Relaxed structures from a DFT study of the reaction SiH3CH3(g) → SiH2CH3* + H* (dissociative adsorption) at neighbouring atoms of two dimers in one row (bare Si and bare Si) on clean Si(001)-2×1

They can include metastable forms and reference structures, such as a clean host or a free molecule. Learned potentials proposed many of the starting structures, and made any amorphous part.

A slab (CH38Si113), relaxed in r2SCAN+rVV10 with the first 64 atoms held:
152
Lattice="15.3748 0 0 0 15.3748 0 0 0 27.5" pbc="T T F"
H 1.922 0.789 6
H 5.766 0.789 6
H 9.609 0.789 6
H 13.453 0.789 6
H 1.922 3.055 6
H 5.766 3.055 6
H 9.609 3.055 6
H 13.453 3.055 6
H 1.922 4.633 6
H 5.766 4.633 6
H 9.609 4.633 6
H 13.453 4.633 6
H 1.922 6.899 6
H 5.766 6.899 6
H 9.609 6.899 6
H 13.453 6.899 6
H 1.922 8.476 6
H 5.766 8.476 6
H 9.609 8.476 6
H 13.453 8.476 6
H 1.922 10.742 6
H 5.766 10.742 6
H 9.609 10.742 6
H 13.453 10.742 6
H 1.922 12.32 6
H 5.766 12.32 6
H 9.609 12.32 6
H 13.453 12.32 6
H 1.922 14.586 6
H 5.766 14.586 6
H 9.609 14.586 6
H 13.453 14.586 6
Si 1.922 1.922 6.968
Si 5.766 1.922 6.968
Si 9.609 1.922 6.968
Si 13.453 1.922 6.968
Si 1.922 5.766 6.968
Si 5.766 5.766 6.968
Si 9.609 5.766 6.968
Si 13.453 5.766 6.968
Si 1.922 9.609 6.968
Si 5.766 9.609 6.968
Si 9.609 9.609 6.968
Si 13.453 9.609 6.968
Si 1.922 13.453 6.968
Si 5.766 13.453 6.968
Si 9.609 13.453 6.968
Si 13.453 13.453 6.968
Si 0 1.922 8.327
Si 3.844 1.922 8.327
Si 7.687 1.922 8.327
Si 11.531 1.922 8.327
Si 0 5.766 8.327
Si 3.844 5.766 8.327
Si 7.687 5.766 8.327
Si 11.531 5.766 8.327
Si 0 9.609 8.327
Si 3.844 9.609 8.327
Si 7.687 9.609 8.327
Si 11.531 9.609 8.327
Si 0 13.453 8.327
Si 3.844 13.453 8.327
Si 7.687 13.453 8.327
Si 11.531 13.453 8.327
Si 3.862 -0.001 9.687
Si 7.627 -0.001 9.685
Si 11.545 0.001 9.685
Si 15.309 0 9.682
Si 3.91 3.844 9.681
Si 7.672 3.844 9.684
Si 11.593 3.844 9.683
Si 15.357 3.844 9.686
Si 3.862 7.688 9.687
Si 7.627 7.688 9.684
Si 11.548 7.685 9.683
Si 15.31 7.687 9.682
Si 3.909 11.531 9.681
Si 7.672 11.531 9.684
Si 11.595 11.532 9.679
Si 15.357 11.531 9.684
Si 1.89 0.001 10.94
Si 1.954 3.845 10.938
Si 9.638 3.844 10.943
Si 1.89 7.688 10.94
Si 9.584 7.686 10.942
Si 1.953 11.531 10.937
Si 9.642 11.531 10.937
Si 9.58 15.37 10.949
Si 13.421 0.002 11.14
Si 5.796 3.845 11.141
Si 13.48 3.845 11.142
Si 5.74 7.691 11.144
Si 13.423 7.685 11.14
Si 5.794 11.532 11.14
Si 13.48 11.531 11.139
Si 5.739 15.372 11.145
Si 1.923 1.924 12.267
Si 9.608 1.922 12.268
Si 1.922 5.765 12.267
Si 9.607 5.765 12.272
Si 1.919 9.612 12.266
Si 9.614 9.608 12.256
Si 9.606 13.447 12.27
Si 1.916 13.452 12.265
Si 5.768 1.922 12.549
Si 5.769 5.767 12.549
Si 13.44 9.607 12.544
Si 13.439 13.455 12.543
Si 13.449 1.923 12.551
Si 13.448 5.765 12.552
Si 5.773 9.615 12.553
Si 5.771 13.449 12.555
Si 0.105 1.819 13.801
Si 7.794 1.816 13.804
Si 3.741 2.03 13.801
Si 11.42 2.029 13.805
Si 3.741 5.657 13.801
Si 11.42 5.663 13.809
Si 0.104 5.867 13.802
Si 7.791 5.881 13.811
Si 0.094 9.497 13.793
Si 7.821 9.522 13.774
Si 3.737 9.715 13.799
Si 11.418 9.733 13.802
Si 3.733 13.343 13.798
Si 11.418 13.328 13.806
Si 7.81 13.541 13.795
Si 0.092 13.564 13.793
Si 2.855 0.001 14.533
Si 1 3.843 14.537
Si 8.67 3.849 14.544
Si 2.857 7.685 14.533
Si 10.54 7.702 14.527
Si 0.96 11.531 14.522
Si 10.546 15.364 14.522
Si 8.62 11.527 14.71
Si 0.633 7.686 15.25
Si 8.316 7.712 15.246
Si 3.178 11.527 15.246
Si 8.326 15.367 15.242
Si 0.631 0 15.251
Si 3.225 3.843 15.265
Si 10.893 3.845 15.261
Si 10.947 11.53 15.316
H 5.938 10.371 16.254
H 8.062 11.525 16.377
H 5.748 13.455 16.448
Si 6.707 11.288 17.118
C 5.944 12.949 17.395
H 4.989 12.824 17.911
H 6.596 13.584 17.996
H 7.173 10.616 18.351

A slab (CH38Si113), relaxed in r2SCAN+rVV10 with the first 64 atoms held:
152
Lattice="15.3748 0 0 0 15.3748 0 0 0 27.5" pbc="T T F"
H 1.922 0.789 6
H 5.766 0.789 6
H 9.609 0.789 6
H 13.453 0.789 6
H 1.922 3.055 6
H 5.766 3.055 6
H 9.609 3.055 6
H 13.453 3.055 6
H 1.922 4.633 6
H 5.766 4.633 6
H 9.609 4.633 6
H 13.453 4.633 6
H 1.922 6.899 6
H 5.766 6.899 6
H 9.609 6.899 6
H 13.453 6.899 6
H 1.922 8.476 6
H 5.766 8.476 6
H 9.609 8.476 6
H 13.453 8.476 6
H 1.922 10.742 6
H 5.766 10.742 6
H 9.609 10.742 6
H 13.453 10.742 6
H 1.922 12.32 6
H 5.766 12.32 6
H 9.609 12.32 6
H 13.453 12.32 6
H 1.922 14.586 6
H 5.766 14.586 6
H 9.609 14.586 6
H 13.453 14.586 6
Si 1.922 1.922 6.968
Si 5.766 1.922 6.968
Si 9.609 1.922 6.968
Si 13.453 1.922 6.968
Si 1.922 5.766 6.968
Si 5.766 5.766 6.968
Si 9.609 5.766 6.968
Si 13.453 5.766 6.968
Si 1.922 9.609 6.968
Si 5.766 9.609 6.968
Si 9.609 9.609 6.968
Si 13.453 9.609 6.968
Si 1.922 13.453 6.968
Si 5.766 13.453 6.968
Si 9.609 13.453 6.968
Si 13.453 13.453 6.968
Si 0 1.922 8.327
Si 3.844 1.922 8.327
Si 7.687 1.922 8.327
Si 11.531 1.922 8.327
Si 0 5.766 8.327
Si 3.844 5.766 8.327
Si 7.687 5.766 8.327
Si 11.531 5.766 8.327
Si 0 9.609 8.327
Si 3.844 9.609 8.327
Si 7.687 9.609 8.327
Si 11.531 9.609 8.327
Si 0 13.453 8.327
Si 3.844 13.453 8.327
Si 7.687 13.453 8.327
Si 11.531 13.453 8.327
Si 3.86 0 9.685
Si 7.627 0 9.684
Si 11.548 0.002 9.684
Si 15.309 0 9.682
Si 3.907 3.843 9.682
Si 7.67 3.843 9.684
Si 11.593 3.843 9.681
Si 15.358 3.843 9.685
Si 3.861 7.687 9.687
Si 7.626 7.688 9.685
Si 11.547 7.687 9.685
Si 15.31 7.688 9.683
Si 3.909 11.531 9.68
Si 7.673 11.531 9.685
Si 11.597 11.531 9.68
Si 15.358 11.531 9.685
Si 1.889 0 10.94
Si 9.583 0 10.944
Si 1.953 3.843 10.94
Si 9.638 3.843 10.939
Si 1.89 7.688 10.942
Si 9.582 7.691 10.945
Si 1.955 11.531 10.938
Si 9.644 11.531 10.938
Si 5.737 0.001 11.142
Si 5.793 3.843 11.142
Si 13.48 3.843 11.14
Si 5.738 7.687 11.144
Si 13.422 7.691 11.142
Si 5.793 11.53 11.139
Si 13.481 11.531 11.141
Si 13.422 15.372 11.142
Si 1.919 1.921 12.268
Si 9.608 1.924 12.269
Si 1.919 5.765 12.268
Si 9.61 5.764 12.264
Si 1.922 9.612 12.268
Si 9.611 9.611 12.268
Si 1.921 13.452 12.267
Si 9.616 13.453 12.261
Si 13.448 1.92 12.548
Si 13.449 5.766 12.545
Si 5.766 13.451 12.546
Si 5.765 1.922 12.554
Si 5.763 5.763 12.551
Si 5.768 9.611 12.552
Si 13.443 9.613 12.552
Si 13.442 13.45 12.551
Si 0.1 1.811 13.801
Si 7.793 1.811 13.808
Si 3.733 2.031 13.805
Si 11.422 2.025 13.803
Si 3.734 5.658 13.805
Si 11.423 5.66 13.799
Si 0.1 5.872 13.799
Si 7.794 5.861 13.799
Si 0.101 9.506 13.799
Si 7.809 9.516 13.781
Si 3.739 9.72 13.804
Si 11.418 9.736 13.813
Si 3.738 13.348 13.801
Si 11.418 13.33 13.813
Si 7.811 13.546 13.765
Si 0.1 13.557 13.798
Si 2.848 0 14.535
Si 0.977 3.842 14.536
Si 8.689 3.836 14.539
Si 2.853 7.69 14.535
Si 10.546 7.697 14.519
Si 0.986 11.532 14.538
Si 10.539 15.364 14.526
Si 8.599 11.535 14.695
Si 8.323 7.689 15.227
Si 8.315 15.353 15.237
Si 3.2 3.845 15.261
Si 10.913 3.844 15.261
Si 0.628 7.689 15.252
Si 3.213 11.535 15.263
Si 10.918 11.533 15.318
Si 0.623 15.37 15.259
H 7.817 11.761 16.249
H 6.15 10.076 16.71
Si 7.089 10.989 17.393
H 8.905 9.405 17.852
H 6.376 12.103 18.06
C 8.39 10.179 18.424
H 9.123 10.909 18.769
H 7.929 9.709 19.296

A slab (CH38Si113), relaxed in r2SCAN+rVV10 with the first 64 atoms held:
152
Lattice="15.3748 0 0 0 15.3748 0 0 0 27.5" pbc="T T F"
H 1.922 0.789 6
H 5.766 0.789 6
H 9.609 0.789 6
H 13.453 0.789 6
H 1.922 3.055 6
H 5.766 3.055 6
H 9.609 3.055 6
H 13.453 3.055 6
H 1.922 4.633 6
H 5.766 4.633 6
H 9.609 4.633 6
H 13.453 4.633 6
H 1.922 6.899 6
H 5.766 6.899 6
H 9.609 6.899 6
H 13.453 6.899 6
H 1.922 8.476 6
H 5.766 8.476 6
H 9.609 8.476 6
H 13.453 8.476 6
H 1.922 10.742 6
H 5.766 10.742 6
H 9.609 10.742 6
H 13.453 10.742 6
H 1.922 12.32 6
H 5.766 12.32 6
H 9.609 12.32 6
H 13.453 12.32 6
H 1.922 14.586 6
H 5.766 14.586 6
H 9.609 14.586 6
H 13.453 14.586 6
Si 1.922 1.922 6.968
Si 5.766 1.922 6.968
Si 9.609 1.922 6.968
Si 13.453 1.922 6.968
Si 1.922 5.766 6.968
Si 5.766 5.766 6.968
Si 9.609 5.766 6.968
Si 13.453 5.766 6.968
Si 1.922 9.609 6.968
Si 5.766 9.609 6.968
Si 9.609 9.609 6.968
Si 13.453 9.609 6.968
Si 1.922 13.453 6.968
Si 5.766 13.453 6.968
Si 9.609 13.453 6.968
Si 13.453 13.453 6.968
Si 0 1.922 8.327
Si 3.844 1.922 8.327
Si 7.687 1.922 8.327
Si 11.531 1.922 8.327
Si 0 5.766 8.327
Si 3.844 5.766 8.327
Si 7.687 5.766 8.327
Si 11.531 5.766 8.327
Si 0 9.609 8.327
Si 3.844 9.609 8.327
Si 7.687 9.609 8.327
Si 11.531 9.609 8.327
Si 0 13.453 8.327
Si 3.844 13.453 8.327
Si 7.687 13.453 8.327
Si 11.531 13.453 8.327
Si 3.861 0 9.686
Si 7.626 0 9.684
Si 11.546 0.001 9.684
Si 15.309 0 9.681
Si 3.908 3.843 9.682
Si 7.67 3.843 9.684
Si 11.594 3.843 9.681
Si 15.358 3.844 9.685
Si 3.862 7.687 9.687
Si 7.627 7.688 9.685
Si 11.547 7.687 9.684
Si 15.309 7.688 9.682
Si 3.909 11.531 9.681
Si 7.673 11.531 9.685
Si 11.596 11.531 9.68
Si 15.358 11.531 9.685
Si 1.889 0 10.939
Si 1.953 3.844 10.94
Si 9.639 3.842 10.939
Si 1.89 7.688 10.94
Si 9.582 7.69 10.946
Si 1.954 11.531 10.938
Si 9.643 11.529 10.939
Si 9.581 15.373 10.945
Si 5.738 0 11.144
Si 13.422 0 11.139
Si 5.793 3.842 11.142
Si 13.48 3.844 11.14
Si 5.739 7.688 11.145
Si 13.422 7.69 11.14
Si 5.794 11.53 11.14
Si 13.48 11.532 11.14
Si 1.92 1.922 12.268
Si 9.608 1.923 12.269
Si 1.919 5.766 12.268
Si 9.61 5.762 12.263
Si 1.92 9.611 12.267
Si 9.612 9.609 12.27
Si 1.919 13.452 12.265
Si 9.611 13.45 12.264
Si 13.448 1.921 12.548
Si 13.449 5.767 12.546
Si 5.769 13.451 12.549
Si 13.442 13.454 12.546
Si 5.766 1.922 12.554
Si 5.764 5.763 12.55
Si 5.77 9.611 12.554
Si 13.442 9.612 12.55
Si 0.1 1.813 13.8
Si 7.794 1.809 13.809
Si 3.735 2.033 13.806
Si 11.422 2.028 13.804
Si 3.735 5.66 13.804
Si 11.423 5.663 13.798
Si 0.1 5.874 13.8
Si 7.795 5.86 13.797
Si 0.099 9.502 13.798
Si 7.811 9.514 13.787
Si 3.738 9.72 13.802
Si 11.42 9.74 13.814
Si 11.419 13.335 13.806
Si 3.737 13.352 13.797
Si 7.811 13.543 13.778
Si 0.098 13.561 13.796
Si 2.848 0.004 14.533
Si 0.977 3.843 14.536
Si 8.689 3.835 14.539
Si 2.85 7.691 14.534
Si 10.548 7.701 14.523
Si 0.975 11.533 14.534
Si 10.54 15.366 14.525
Si 8.607 11.531 14.707
Si 8.325 7.683 15.233
Si 8.318 15.354 15.242
Si 3.2 3.847 15.261
Si 10.914 3.847 15.261
Si 0.625 7.689 15.258
Si 3.202 11.539 15.253
Si 10.93 11.542 15.315
Si 0.624 15.372 15.258
H 7.744 11.69 16.219
H 6.028 9.287 16.911
H 5.241 10.768 17.494
H 8.881 10.055 17.624
Si 7.703 10.942 17.592
C 6.07 10.079 17.662
H 7.851 12.081 18.525
H 5.947 9.618 18.646

A slab (CH40Si113), relaxed in r2SCAN+rVV10 with the first 64 atoms held:
154
Lattice="15.3748 0 0 0 15.3748 0 0 0 27.5" pbc="T T F"
H 1.922 0.789 6
H 5.766 0.789 6
H 9.609 0.789 6
H 13.453 0.789 6
H 1.922 3.055 6
H 5.766 3.055 6
H 9.609 3.055 6
H 13.453 3.055 6
H 1.922 4.633 6
H 5.766 4.633 6
H 9.609 4.633 6
H 13.453 4.633 6
H 1.922 6.899 6
H 5.766 6.899 6
H 9.609 6.899 6
H 13.453 6.899 6
H 1.922 8.476 6
H 5.766 8.476 6
H 9.609 8.476 6
H 13.453 8.476 6
H 1.922 10.742 6
H 5.766 10.742 6
H 9.609 10.742 6
H 13.453 10.742 6
H 1.922 12.32 6
H 5.766 12.32 6
H 9.609 12.32 6
H 13.453 12.32 6
H 1.922 14.586 6
H 5.766 14.586 6
H 9.609 14.586 6
H 13.453 14.586 6
Si 1.922 1.922 6.968
Si 5.766 1.922 6.968
Si 9.609 1.922 6.968
Si 13.453 1.922 6.968
Si 1.922 5.766 6.968
Si 5.766 5.766 6.968
Si 9.609 5.766 6.968
Si 13.453 5.766 6.968
Si 1.922 9.609 6.968
Si 5.766 9.609 6.968
Si 9.609 9.609 6.968
Si 13.453 9.609 6.968
Si 1.922 13.453 6.968
Si 5.766 13.453 6.968
Si 9.609 13.453 6.968
Si 13.453 13.453 6.968
Si 0 1.922 8.327
Si 3.844 1.922 8.327
Si 7.687 1.922 8.327
Si 11.531 1.922 8.327
Si 0 5.766 8.327
Si 3.844 5.766 8.327
Si 7.687 5.766 8.327
Si 11.531 5.766 8.327
Si 0 9.609 8.327
Si 3.844 9.609 8.327
Si 7.687 9.609 8.327
Si 11.531 9.609 8.327
Si 0 13.453 8.327
Si 3.844 13.453 8.327
Si 7.687 13.453 8.327
Si 11.531 13.453 8.327
Si 3.866 0 9.687
Si 7.631 -0.001 9.688
Si 11.546 0.002 9.686
Si 15.315 0.002 9.678
Si 3.904 3.841 9.679
Si 7.673 3.842 9.686
Si 11.59 3.844 9.686
Si 15.354 3.844 9.687
Si 3.862 7.687 9.685
Si 7.635 7.69 9.685
Si 11.555 7.688 9.681
Si 15.315 7.686 9.68
Si 3.904 11.532 9.68
Si 7.663 11.531 9.681
Si 11.583 11.529 9.684
Si 15.355 11.531 9.685
Si 1.893 0 10.937
Si 1.951 3.844 10.939
Si 1.892 7.685 10.941
Si 9.593 7.698 10.944
Si 1.95 11.531 10.939
Si 9.624 11.521 10.942
Si 9.637 3.845 10.952
Si 9.585 15.372 10.958
Si 13.429 0.009 11.132
Si 5.79 3.834 11.133
Si 13.477 3.849 11.147
Si 5.743 7.69 11.136
Si 13.432 7.682 11.137
Si 5.786 11.536 11.138
Si 13.473 11.528 11.136
Si 5.743 15.372 11.148
Si 1.921 1.921 12.264
Si 9.61 1.923 12.289
Si 1.92 5.764 12.27
Si 9.645 5.775 12.255
Si 1.921 9.609 12.266
Si 9.607 9.611 12.271
Si 9.58 13.44 12.261
Si 1.92 13.454 12.264
Si 5.752 5.758 12.528
Si 5.761 9.612 12.542
Si 13.454 9.605 12.541
Si 13.466 13.46 12.527
Si 5.767 1.921 12.557
Si 13.453 1.924 12.553
Si 13.442 5.768 12.559
Si 5.773 13.453 12.558
Si 7.796 5.804 13.739
Si 0.108 1.814 13.802
Si 7.791 1.813 13.828
Si 3.733 2.029 13.802
Si 11.433 2.043 13.824
Si 3.738 5.655 13.803
Si 11.404 5.716 13.803
Si 0.101 5.871 13.802
Si 0.104 9.498 13.798
Si 7.799 9.606 13.771
Si 11.415 9.609 13.772
Si 3.737 9.718 13.799
Si 3.736 13.345 13.797
Si 11.43 13.421 13.753
Si 7.812 13.508 13.8
Si 0.106 13.563 13.799
Si 10.507 0.035 14.543
Si 0.99 3.844 14.537
Si 8.72 3.822 14.548
Si 2.859 7.688 14.536
Si 0.982 11.529 14.531
Si 2.848 15.373 14.534
Si 8.416 7.69 15.012
Si 10.824 7.675 14.986
Si 8.378 11.546 14.979
Si 10.783 11.526 14.997
Si 10.936 3.877 15.247
Si 8.297 15.349 15.242
Si 0.624 0 15.264
Si 3.215 3.842 15.264
Si 0.634 7.685 15.257
Si 3.205 11.533 15.255
H 11.35 7.693 16.384
H 7.856 11.545 16.378
H 11.335 11.551 16.383
H 5.99 7.639 16.988
Si 7.467 7.502 17.144
H 7.742 6.115 17.613
H 7.886 9.773 18.048
H 9.219 8.679 18.437
C 8.133 8.757 18.359
H 7.708 8.592 19.351

A slab (CH38Si113), relaxed in r2SCAN+rVV10 with the first 64 atoms held:
152
Lattice="15.3748 0 0 0 15.3748 0 0 0 27.5" pbc="T T F"
H 1.922 0.789 6
H 5.766 0.789 6
H 9.609 0.789 6
H 13.453 0.789 6
H 1.922 3.055 6
H 5.766 3.055 6
H 9.609 3.055 6
H 13.453 3.055 6
H 1.922 4.633 6
H 5.766 4.633 6
H 9.609 4.633 6
H 13.453 4.633 6
H 1.922 6.899 6
H 5.766 6.899 6
H 9.609 6.899 6
H 13.453 6.899 6
H 1.922 8.476 6
H 5.766 8.476 6
H 9.609 8.476 6
H 13.453 8.476 6
H 1.922 10.742 6
H 5.766 10.742 6
H 9.609 10.742 6
H 13.453 10.742 6
H 1.922 12.32 6
H 5.766 12.32 6
H 9.609 12.32 6
H 13.453 12.32 6
H 1.922 14.586 6
H 5.766 14.586 6
H 9.609 14.586 6
H 13.453 14.586 6
Si 1.922 1.922 6.968
Si 5.766 1.922 6.968
Si 9.609 1.922 6.968
Si 13.453 1.922 6.968
Si 1.922 5.766 6.968
Si 5.766 5.766 6.968
Si 9.609 5.766 6.968
Si 13.453 5.766 6.968
Si 1.922 9.609 6.968
Si 5.766 9.609 6.968
Si 9.609 9.609 6.968
Si 13.453 9.609 6.968
Si 1.922 13.453 6.968
Si 5.766 13.453 6.968
Si 9.609 13.453 6.968
Si 13.453 13.453 6.968
Si 0 1.922 8.327
Si 3.844 1.922 8.327
Si 7.687 1.922 8.327
Si 11.531 1.922 8.327
Si 0 5.766 8.327
Si 3.844 5.766 8.327
Si 7.687 5.766 8.327
Si 11.531 5.766 8.327
Si 0 9.609 8.327
Si 3.844 9.609 8.327
Si 7.687 9.609 8.327
Si 11.531 9.609 8.327
Si 0 13.453 8.327
Si 3.844 13.453 8.327
Si 7.687 13.453 8.327
Si 11.531 13.453 8.327
Si 3.864 0.001 9.686
Si 7.628 -0.001 9.685
Si 11.544 0.001 9.686
Si 15.315 0.002 9.678
Si 3.902 3.841 9.677
Si 7.67 3.842 9.683
Si 11.588 3.844 9.686
Si 15.354 3.843 9.687
Si 3.864 7.687 9.684
Si 7.64 7.69 9.688
Si 11.554 7.689 9.684
Si 15.316 7.686 9.679
Si 3.905 11.532 9.678
Si 7.668 11.531 9.685
Si 11.582 11.529 9.687
Si 15.357 11.531 9.685
Si 1.893 0.001 10.939
Si 1.95 3.844 10.939
Si 9.633 3.846 10.95
Si 1.895 7.686 10.94
Si 1.952 11.532 10.939
Si 9.598 7.703 10.955
Si 9.628 11.525 10.954
Si 9.581 15.373 10.953
Si 13.429 0.008 11.131
Si 5.787 3.833 11.128
Si 13.476 3.845 11.146
Si 5.744 7.689 11.135
Si 13.434 7.681 11.137
Si 5.786 11.536 11.136
Si 13.475 11.529 11.136
Si 5.74 15.372 11.144
Si 1.92 1.922 12.266
Si 9.605 1.924 12.28
Si 1.922 5.765 12.268
Si 9.642 5.775 12.259
Si 1.925 9.609 12.265
Si 9.605 9.615 12.294
Si 9.575 13.447 12.268
Si 1.924 13.454 12.266
Si 5.749 5.754 12.523
Si 5.759 9.612 12.539
Si 13.468 9.605 12.539
Si 13.471 13.46 12.528
Si 5.765 1.921 12.552
Si 13.452 1.921 12.553
Si 13.449 5.765 12.556
Si 5.772 13.454 12.554
Si 7.788 5.799 13.736
Si 0.106 1.815 13.805
Si 7.787 1.807 13.819
Si 3.736 2.029 13.801
Si 11.425 2.029 13.813
Si 3.739 5.654 13.801
Si 11.415 5.694 13.799
Si 0.106 5.871 13.802
Si 0.113 9.496 13.801
Si 7.785 9.606 13.779
Si 11.444 9.608 13.784
Si 3.739 9.719 13.798
Si 3.741 13.347 13.799
Si 11.438 13.423 13.757
Si 7.803 13.513 13.799
Si 0.111 13.562 13.802
Si 2.853 -0.001 14.535
Si 10.495 0.026 14.541
Si 0.993 3.844 14.538
Si 8.712 3.816 14.54
Si 2.862 7.687 14.534
Si 0.989 11.529 14.534
Si 10.8 7.663 14.912
Si 10.763 11.528 14.948
Si 8.407 7.686 15.007
Si 8.363 11.551 14.978
Si 10.928 3.858 15.24
Si 8.28 15.349 15.247
Si 0.629 0.001 15.263
Si 3.218 3.842 15.264
Si 0.639 7.684 15.26
Si 3.214 11.533 15.256
H 7.851 11.555 16.379
H 6.001 7.622 16.994
Si 7.479 7.487 17.147
H 7.759 6.099 17.61
H 7.912 9.758 18.042
C 8.147 8.742 18.361
H 9.232 8.654 18.445
H 7.714 8.585 19.35
